Relaxed surfaces of Cu2CdSiSSe3 (Pmn21)

Miller indices refer to the conventional cell with roughly a = 7.9 Å, b = 6.7 Å, c = 6.5 Å. A slab's termination, or an adsorbate's site, needn't be the most stable one. Unless it was free, the lattice is the bulk crystal's, which may come from another functional.

A (010) slab (4 Cd, 8 Cu, 4 S, 12 Se and 4 Si atoms), relaxed in r2SCAN:
32
Lattice="6.4497 0 0 0 7.9131 0 0 0 25.768" pbc="T T F"
Se 4.07 1.809 7.12
Se 4.07 6.104 7.12
Cu 6.285 1.829 7.911
Cu 6.285 6.084 7.911
S 1.074 0 7.99
Si 3.254 0 8.24
Cd 3.371 3.957 8.513
Se 0.681 3.957 8.567
Cd 0.034 0 10.393
Se 3.826 0 10.48
Si 6.442 3.957 10.766
S 4.29 3.957 10.901
Cu 3.284 2.062 11.645
Cu 3.284 5.851 11.645
Se 0.87 2.124 11.82
Se 0.87 5.789 11.82
Se 4.095 1.833 13.948
Se 4.095 6.08 13.948
Cu 0.059 1.895 14.123
Cu 0.059 6.018 14.123
S 1.065 0 14.867
Si 3.217 0 15.002
Se 0.601 3.957 15.288
Cd 3.259 3.957 15.375
Se 3.905 0 17.201
Cd 0.146 0 17.256
Si 0.029 3.957 17.528
S 4.299 3.957 17.778
Cu 3.06 2.128 17.857
Cu 3.06 5.785 17.857
Se 0.845 2.148 18.648
Se 0.845 5.765 18.648

A (120) slab (8 Cd, 16 Cu, 8 S, 24 Se and 8 Si atoms), relaxed in r2SCAN:
64
Lattice="6.4497 0 0 0 17.2088 0 0 0 27.8319" pbc="T T F"
Se 4.146 0.628 7.183
Se 0.561 3.332 7.513
Cu 6.386 1.079 7.907
Cd 2.984 2.717 8.185
Se 4.103 14.494 8.592
S 1.101 16.536 8.616
Si 3.281 16.584 8.882
Cu 6.318 14.845 9.319
Si 0.011 4.195 9.573
S 4.281 4.268 9.689
Se 0.791 6.298 9.712
Se 4.086 10.628 10.24
Cu 3.01 5.981 10.322
Cd 3.377 13.121 10.743
Cd 0.039 0.327 10.821
Se 0.693 13.159 10.787
Se 3.823 0.356 10.912
Cu 6.296 10.933 10.994
Cu 3.266 2.762 11.081
Se 0.855 2.842 11.257
Cu 0.165 7.227 11.833
Se 4.169 7.392 11.809
S 1.089 9.321 11.85
Si 3.243 9.487 12.018
Si 0.003 14.068 12.79
Cu 3.295 16.164 12.824
S 4.301 14.13 12.898
Se 0.879 16.171 12.98
Se 4.102 3.388 13.325
Cu 0.067 3.511 13.47
Se 0.635 5.854 13.774
Cd 3.285 5.919 13.837
Cd 0.06 10.305 13.995
Se 3.859 10.37 14.058
Cu 3.292 12.713 14.362
Se 0.878 12.836 14.507
Se 4.104 0.053 14.852
S 1.076 2.094 14.934
Cu 0.071 0.06 15.008
Si 3.228 2.156 15.042
Si 0.018 6.737 15.814
S 4.314 6.904 15.982
Se 0.944 8.832 16.023
Cu 3.39 8.997 15.999
Se 4.08 13.382 16.575
Cu 3.071 5.291 16.838
Cu 0.042 13.462 16.751
Se 0.598 15.868 16.92
Se 3.917 3.065 17.045
Cd 3.263 15.897 17.011
Cd 0.152 3.103 17.089
Cu 6.235 10.243 17.51
Se 0.862 5.596 17.592
Se 4.016 9.926 18.12
S 1.056 11.956 18.143
Si 3.235 12.029 18.259
Cu 3.093 1.38 18.513
Si 0.056 16.849 18.95
Se 0.878 1.73 19.24
S 4.326 16.897 19.216
Cd 6.208 13.508 19.647
Cu 3.161 15.145 19.924
Se 3.786 12.892 20.319
Se 0.921 15.596 20.649

A (110) slab (4 Cd, 8 Cu, 4 S, 12 Se and 4 Si atoms), relaxed in r2SCAN:
32
Lattice="6.4497 0 0 0 10.4062 0 0 0 23.581" pbc="T T F"
Se 0.578 2.443 7.146
Se 4.153 10.182 7.586
Cd 3.019 2.082 7.917
Cu 6.389 0.4 8.169
Se 0.802 5.941 8.291
Si 0.03 3.904 8.836
S 4.3 3.998 8.908
Cu 3.004 5.8 9.009
S 1.11 9.41 9.429
Si 3.265 9.578 9.599
Cu 0.191 7.418 10.075
Se 4.187 7.541 10.058
Cu 3.278 3.033 10.71
Se 0.871 3.17 10.866
Cd 0.061 0.63 11.141
Se 3.857 0.694 11.234
Se 0.633 6.703 12.347
Cd 3.285 6.768 12.44
Se 4.096 4.228 12.715
Cu 0.054 4.364 12.871
Se 0.962 10.263 13.523
Cu 3.416 10.386 13.506
Si 0.041 8.225 13.982
S 4.335 8.394 14.152
Cu 6.229 1.598 14.572
S 1.075 3.4 14.673
Si 3.255 3.494 14.745
Se 4.027 1.456 15.29
Cu 3.164 6.998 15.412
Cd 6.244 5.316 15.664
Se 0.928 7.622 15.995
Se 3.803 4.955 16.435

A (230) slab (12 Cd, 24 Cu, 12 S, 36 Se and 12 Si atoms), relaxed in r2SCAN with the first 50 atoms held:
96
Lattice="6.4497 0 0 0 27.3175 0 0 0 28.0294" pbc="T T F"
Se 0.853 3.007 11.051
Cu 0.037 7.514 11.129
Se 4.078 20.872 11.105
Si 6.419 14.266 11.167
Se 0.853 16.381 11.213
Cu 0.037 21.024 11.214
Se 0.602 23.394 11.204
Cd 3.251 23.41 11.234
S 4.265 14.349 11.312
S 1.041 19.75 12.802
Cd 0.027 10.689 12.881
Se 3.827 10.706 12.91
Cu 3.262 13.076 12.901
Se 4.078 17.719 12.901
Si 3.194 19.833 12.948
Se 0.853 13.227 13.009
Cu 3.262 26.585 12.985
Se 4.078 3.775 13.063
Cu 0.037 17.735 13.086
Si 6.419 24.487 13.124
Cu 0.037 3.927 13.171
Se 0.602 6.297 13.162
Cd 3.251 6.313 13.191
Se 0.853 26.601 13.171
S 4.265 24.57 13.27
S 1.041 2.653 14.76
Cd 0.027 20.91 14.838
Se 4.078 0.622 14.858
Si 3.194 2.736 14.905
Cu 3.262 9.488 14.943
Se 3.827 20.926 14.867
Cu 3.262 23.296 14.858
Cu 0.037 0.638 15.044
Se 4.078 13.996 15.021
Se 0.853 23.448 14.966
Si 6.419 7.39 15.082
Se 0.853 9.504 15.129
Cu 0.037 14.147 15.129
Se 0.602 16.517 15.12
Cd 3.251 16.534 15.149
S 4.265 7.473 15.227
S 1.041 12.874 16.717
Cd 0.027 3.813 16.796
Se 3.827 3.829 16.825
Cu 3.262 6.199 16.816
Se 4.078 10.842 16.816
Se 0.853 6.351 16.924
Si 3.194 12.957 16.863
Cu 3.262 19.709 16.901
Se 4.078 24.216 16.978
Se 4.122 0.354 7.194
Se 0.542 3.099 7.252
Cu 6.353 0.907 7.867
Cd 2.96 2.533 7.965
S 1.07 26.574 8.774
Se 4.051 24.503 8.948
Si 3.254 26.617 9.021
Se 0.734 6.269 9.138
Se 4.081 10.576 9.11
Si 6.446 4.156 9.221
Se 0.517 13.271 9.177
S 4.263 4.191 9.331
Cu 6.268 24.964 9.6
Cu 2.957 5.939 9.682
Cu 6.31 11.08 9.795
Cd 2.953 12.775 9.874
S 1.043 9.515 10.817
Cd 0.035 0.459 10.887
Se 3.812 0.47 10.946
Cu 3.258 2.875 10.898
Se 4.102 7.518 10.999
Si 3.203 9.614 10.984
Cu 3.047 16.091 11.648
Cu 6.272 11.132 16.381
Si 6.428 17.609 17.046
Se 0.877 19.705 17.03
Cu 0.033 24.348 17.131
Se 0.587 26.753 17.083
Cd 3.26 26.764 17.142
S 4.268 17.708 17.213
Cd 6.178 14.448 18.156
Cu 3.085 16.143 18.235
Cu 6.182 21.284 18.348
Cu 3.044 2.259 18.429
S 1.039 23.032 18.699
Si 3.221 23.067 18.809
Se 3.742 13.952 18.852
Se 0.856 16.647 18.92
Se 3.959 20.954 18.892
Si 0.029 0.606 19.008
Se 0.827 2.72 19.082
S 4.295 0.649 19.255
Cd 6.185 24.69 20.064
Cu 3.128 26.316 20.163
Se 3.767 24.124 20.777
Se 0.897 26.869 20.836
